Relaxed structures from a DFT study of acetylacetone (enol) adsorbed on bare Ir(111)

They can include metastable forms and reference structures, such as a clean host or a free molecule. Learned potentials proposed many of the starting structures, and made any amorphous part.

A slab (C5H8Ir64O2), relaxed in r2SCAN+rVV10 with the first 32 atoms held:
79
Lattice="10.8437 0 0 -5.4218 9.3909 0 0 0 28" pbc="T T F"
Ir 0 1.565 5
Ir 2.711 1.565 5
Ir 5.422 1.565 5
Ir 8.133 1.565 5
Ir -1.355 3.913 5
Ir 1.355 3.913 5
Ir 4.066 3.913 5
Ir 6.777 3.913 5
Ir -2.711 6.261 5
Ir 0 6.261 5
Ir 2.711 6.261 5
Ir 5.422 6.261 5
Ir -4.066 8.608 5
Ir -1.355 8.608 5
Ir 1.355 8.608 5
Ir 4.066 8.608 5
Ir 1.355 0.783 7.213
Ir 4.066 0.783 7.213
Ir 6.777 0.783 7.213
Ir 9.488 0.783 7.213
Ir 0 3.13 7.213
Ir 2.711 3.13 7.213
Ir 5.422 3.13 7.213
Ir 8.133 3.13 7.213
Ir -1.355 5.478 7.213
Ir 1.355 5.478 7.213
Ir 4.066 5.478 7.213
Ir 6.777 5.478 7.213
Ir -2.711 7.826 7.213
Ir 0 7.826 7.213
Ir 2.711 7.826 7.213
Ir 5.422 7.826 7.213
Ir 0.011 0.015 9.398
Ir 2.714 0.011 9.393
Ir 5.428 0 9.384
Ir 8.147 0.002 9.389
Ir -1.335 2.346 9.395
Ir 4.046 2.34 9.431
Ir 6.784 2.343 9.395
Ir 1.355 2.354 9.419
Ir -2.702 4.68 9.391
Ir 0.016 4.685 9.403
Ir 2.7 4.685 9.406
Ir 5.396 4.668 9.428
Ir -4.062 7.042 9.376
Ir -1.35 7.036 9.379
Ir 1.363 7.04 9.38
Ir 4.073 7.039 9.389
Ir -1.381 3.923 11.549
Ir -0.01 6.288 11.548
Ir 2.731 6.31 11.542
Ir -4.065 8.555 11.541
Ir -1.333 8.579 11.55
Ir 2.735 1.489 11.573
Ir 5.465 1.548 11.561
Ir 8.153 1.555 11.568
Ir 4.082 3.914 11.613
Ir 6.788 3.908 11.567
Ir -2.712 6.253 11.556
Ir 5.431 6.256 11.56
Ir 1.363 8.615 11.556
Ir 4.076 8.619 11.561
Ir 0.042 1.536 11.701
Ir 1.332 3.99 11.731
O 2.3 1.393 13.564
C 0.97 1.809 13.653
C 0.898 3.292 13.735
O 3.339 3.679 13.846
C 2.024 4.18 13.784
H 3.204 2.679 13.861
H -0.034 3.695 14.124
H 2.674 6.203 14.127
H 0.938 5.933 14.385
C 1.928 5.491 14.5
H -5.16 9.37 14.515
C 0.217 1.049 14.721
H 10.016 1.357 14.757
H 2.137 5.321 15.562
H 0.684 1.238 15.695

A slab (C5H8Ir64O2), relaxed in r2SCAN+rVV10 with the first 32 atoms held:
79
Lattice="10.8437 0 0 -5.4218 9.3909 0 0 0 28" pbc="T T F"
Ir 0 1.565 5
Ir 2.711 1.565 5
Ir 5.422 1.565 5
Ir 8.133 1.565 5
Ir -1.355 3.913 5
Ir 1.355 3.913 5
Ir 4.066 3.913 5
Ir 6.777 3.913 5
Ir -2.711 6.261 5
Ir 0 6.261 5
Ir 2.711 6.261 5
Ir 5.422 6.261 5
Ir -4.066 8.608 5
Ir -1.355 8.608 5
Ir 1.355 8.608 5
Ir 4.066 8.608 5
Ir 1.355 0.783 7.213
Ir 4.066 0.783 7.213
Ir 6.777 0.783 7.213
Ir 9.488 0.783 7.213
Ir 0 3.13 7.213
Ir 2.711 3.13 7.213
Ir 5.422 3.13 7.213
Ir 8.133 3.13 7.213
Ir -1.355 5.478 7.213
Ir 1.355 5.478 7.213
Ir 4.066 5.478 7.213
Ir 6.777 5.478 7.213
Ir -2.711 7.826 7.213
Ir 0 7.826 7.213
Ir 2.711 7.826 7.213
Ir 5.422 7.826 7.213
Ir 0.007 0.002 9.386
Ir 2.715 -0.001 9.389
Ir 4.069 2.345 9.387
Ir 6.784 2.343 9.387
Ir -1.344 2.35 9.389
Ir 1.363 2.356 9.394
Ir -2.699 4.694 9.386
Ir 0.016 4.691 9.411
Ir 2.708 4.689 9.401
Ir 5.423 4.693 9.389
Ir -4.061 7.045 9.382
Ir -1.337 7.032 9.41
Ir 1.362 7.019 9.442
Ir 4.054 7.029 9.419
Ir 0.009 9.379 9.389
Ir 2.713 9.382 9.39
Ir 4.105 3.883 11.549
Ir 0.005 1.57 11.562
Ir 2.713 1.569 11.559
Ir 5.432 1.56 11.561
Ir 8.137 1.56 11.564
Ir -1.383 3.887 11.55
Ir 6.781 3.911 11.56
Ir -2.732 6.26 11.554
Ir 2.748 6.253 11.608
Ir 5.445 6.263 11.556
Ir -4.068 8.613 11.561
Ir -1.367 8.633 11.553
Ir 1.362 8.637 11.563
Ir 4.08 8.625 11.56
Ir 1.367 3.922 11.673
Ir -0.05 6.275 11.675
C 1.51 4.814 13.63
O 2.565 5.74 13.59
C 0.201 5.55 13.737
H -0.659 4.924 13.971
H 1.977 6.981 14.22
C 0.126 6.857 14.297
H 2.69 3.246 14.508
H -2.011 6.886 14.454
O 1.194 7.567 14.542
H -1.231 8.487 14.492
H 0.94 3.03 14.704
C 1.748 3.763 14.694
C -1.143 7.443 14.8
H 1.802 4.251 15.675
H -1.103 7.425 15.895

A slab (C5H8Ir64O2), relaxed in r2SCAN+rVV10 with the first 32 atoms held:
79
Lattice="10.8437 0 0 -5.4218 9.3909 0 0 0 28" pbc="T T F"
Ir 0 1.565 5
Ir 2.711 1.565 5
Ir 5.422 1.565 5
Ir 8.133 1.565 5
Ir -1.355 3.913 5
Ir 1.355 3.913 5
Ir 4.066 3.913 5
Ir 6.777 3.913 5
Ir -2.711 6.261 5
Ir 0 6.261 5
Ir 2.711 6.261 5
Ir 5.422 6.261 5
Ir -4.066 8.608 5
Ir -1.355 8.608 5
Ir 1.355 8.608 5
Ir 4.066 8.608 5
Ir 1.355 0.783 7.213
Ir 4.066 0.783 7.213
Ir 6.777 0.783 7.213
Ir 9.488 0.783 7.213
Ir 0 3.13 7.213
Ir 2.711 3.13 7.213
Ir 5.422 3.13 7.213
Ir 8.133 3.13 7.213
Ir -1.355 5.478 7.213
Ir 1.355 5.478 7.213
Ir 4.066 5.478 7.213
Ir 6.777 5.478 7.213
Ir -2.711 7.826 7.213
Ir 0 7.826 7.213
Ir 2.711 7.826 7.213
Ir 5.422 7.826 7.213
Ir 5.426 0.01 9.416
Ir 8.134 0 9.392
Ir 1.365 2.345 9.389
Ir 4.082 2.338 9.415
Ir 6.772 2.338 9.423
Ir 9.49 2.342 9.394
Ir -2.705 4.691 9.388
Ir 0.008 4.693 9.383
Ir 2.719 4.689 9.385
Ir 5.429 4.689 9.387
Ir -4.059 7.041 9.389
Ir -1.347 7.043 9.386
Ir 1.36 7.042 9.384
Ir 4.073 7.04 9.386
Ir -5.416 9.388 9.389
Ir -2.701 9.389 9.388
Ir 4.063 3.933 11.549
Ir 1.372 8.58 11.549
Ir 0.01 1.563 11.563
Ir 2.696 1.554 11.56
Ir 8.166 1.564 11.57
Ir -1.345 3.915 11.56
Ir 1.357 3.912 11.56
Ir 6.793 3.936 11.555
Ir -2.704 6.259 11.564
Ir 0.004 6.254 11.56
Ir 2.717 6.257 11.557
Ir 5.428 6.265 11.561
Ir -4.062 8.604 11.564
Ir -1.368 8.592 11.556
Ir 4.078 8.601 11.562
Ir 5.427 1.558 11.714
C 5.496 1.38 13.997
H 4.613 0.777 14.185
C 6.783 0.764 14.348
H 0.603 8.133 14.307
O 7.819 1.456 14.414
H 3.228 2.797 14.389
C 5.368 2.754 14.351
H 7.23 2.865 14.405
H 4.015 4.401 14.357
O 6.422 3.495 14.515
H 2.365 8.289 14.601
C 4.081 3.378 14.734
C 1.385 8.726 14.783
H 4.067 3.431 15.83
H 1.201 8.723 15.865

A slab (C5H8Ir64O2), relaxed in rev-vdW-DF2 with the first 32 atoms held:
79
Lattice="10.9141 0 0 -5.4571 9.4519 0 0 0 28.182" pbc="T T F"
Ir 0 1.575 5.033
Ir 2.729 1.575 5.033
Ir 5.457 1.575 5.033
Ir 8.186 1.575 5.033
Ir -1.364 3.938 5.033
Ir 1.364 3.938 5.033
Ir 4.092 3.938 5.033
Ir 6.821 3.938 5.033
Ir -2.729 6.302 5.033
Ir 0 6.302 5.033
Ir 2.729 6.302 5.033
Ir 5.457 6.302 5.033
Ir -4.092 8.664 5.033
Ir -1.364 8.664 5.033
Ir 1.364 8.664 5.033
Ir 4.092 8.664 5.033
Ir 1.364 0.788 7.26
Ir 4.092 0.788 7.26
Ir 6.821 0.788 7.26
Ir 9.55 0.788 7.26
Ir 0 3.15 7.26
Ir 2.729 3.15 7.26
Ir 5.457 3.15 7.26
Ir 8.186 3.15 7.26
Ir -1.364 5.514 7.26
Ir 1.364 5.514 7.26
Ir 4.092 5.514 7.26
Ir 6.821 5.514 7.26
Ir -2.729 7.877 7.26
Ir 0 7.877 7.26
Ir 2.729 7.877 7.26
Ir 5.457 7.877 7.26
Ir 5.462 0.001 9.445
Ir -2.72 4.712 9.45
Ir -4.089 7.088 9.437
Ir -1.361 7.083 9.44
Ir 1.37 7.088 9.441
Ir 4.099 7.086 9.448
Ir 0.01 0.017 9.46
Ir 2.73 0.012 9.456
Ir 8.198 0.003 9.45
Ir -1.346 2.361 9.458
Ir 1.363 2.37 9.48
Ir 4.069 2.356 9.492
Ir 6.827 2.359 9.455
Ir 0.015 4.716 9.465
Ir 2.716 4.715 9.469
Ir 5.432 4.701 9.483
Ir 5.497 1.562 11.637
Ir 8.203 1.567 11.643
Ir 6.829 3.935 11.642
Ir -1.393 3.95 11.625
Ir -2.732 6.294 11.631
Ir -0.011 6.33 11.624
Ir 2.748 6.35 11.616
Ir 5.464 6.297 11.635
Ir -4.093 8.61 11.616
Ir -1.343 8.636 11.625
Ir 1.371 8.671 11.632
Ir 4.1 8.674 11.636
Ir 2.751 1.502 11.652
Ir 4.109 3.943 11.682
Ir 0.038 1.546 11.769
Ir 1.34 4.017 11.804
O 2.294 1.4 13.65
C 0.957 1.821 13.738
C 0.881 3.308 13.812
C 2.01 4.201 13.891
H 3.195 2.689 13.97
O 3.324 3.701 13.978
H -0.064 3.71 14.194
H 2.647 6.235 14.252
H 0.895 5.956 14.475
C 1.892 5.515 14.61
H -5.218 9.438 14.613
C 0.203 1.065 14.814
H 10.066 1.383 14.857
H 2.078 5.341 15.684
H 0.679 1.258 15.793

A slab (C5H8Ir64O2), relaxed in vdW-DF2 with the first 32 atoms held:
79
Lattice="11.2731 0 0 -5.6365 9.7628 0 0 0 29.1088" pbc="T T F"
Ir 0 1.627 5.198
Ir 2.818 1.627 5.198
Ir 5.637 1.627 5.198
Ir 8.455 1.627 5.198
Ir -1.409 4.068 5.198
Ir 1.409 4.068 5.198
Ir 4.227 4.068 5.198
Ir 7.045 4.068 5.198
Ir -2.818 6.509 5.198
Ir 0 6.509 5.198
Ir 2.818 6.509 5.198
Ir 5.637 6.509 5.198
Ir -4.227 8.949 5.198
Ir -1.409 8.949 5.198
Ir 1.409 8.949 5.198
Ir 4.227 8.949 5.198
Ir 1.409 0.814 7.499
Ir 4.227 0.814 7.499
Ir 7.045 0.814 7.499
Ir 9.864 0.814 7.499
Ir 0 3.254 7.499
Ir 2.818 3.254 7.499
Ir 5.637 3.254 7.499
Ir 8.455 3.254 7.499
Ir -1.409 5.695 7.499
Ir 1.409 5.695 7.499
Ir 4.227 5.695 7.499
Ir 7.045 5.695 7.499
Ir -2.818 8.136 7.499
Ir 0 8.136 7.499
Ir 2.818 8.136 7.499
Ir 5.637 8.136 7.499
Ir -2.813 4.872 9.747
Ir 5.627 4.868 9.746
Ir -4.227 7.33 9.746
Ir 0.007 0.018 9.765
Ir 2.818 0.024 9.779
Ir 5.638 0.001 9.756
Ir 8.463 0.002 9.757
Ir -1.393 2.438 9.761
Ir 1.397 2.443 9.787
Ir 4.192 2.425 9.802
Ir 7.046 2.437 9.759
Ir 0.01 4.871 9.775
Ir 2.797 4.863 9.794
Ir -1.408 7.322 9.751
Ir 1.414 7.32 9.751
Ir 4.231 7.322 9.752
Ir 5.675 1.624 12.02
Ir 8.47 1.62 12.023
Ir -1.457 4.081 11.994
Ir 4.254 4.082 12.011
Ir 7.038 4.071 12.017
Ir -2.825 6.502 12.013
Ir -0.009 6.536 12.011
Ir 2.841 6.538 12.012
Ir 5.637 6.497 12.016
Ir -4.233 8.894 11.996
Ir -1.388 8.921 12.013
Ir 1.416 8.95 12.02
Ir 4.229 8.956 12.02
Ir 2.847 1.582 12.079
Ir 1.392 4.136 12.133
Ir 0.017 1.61 12.174
O 2.248 1.484 14.106
C 0.913 1.966 14.183
C 0.904 3.479 14.325
H -0.075 3.913 14.501
H 3.096 2.679 14.894
C 1.952 4.181 14.977
H 0.138 0.152 15.091
O 3.129 3.626 15.247
H 0.877 6.038 15.18
H 2.65 6.192 15.22
C 0.133 1.226 15.277
H -0.901 1.574 15.324
C 1.801 5.573 15.518
H 0.613 1.413 16.247
H 1.802 5.516 16.612
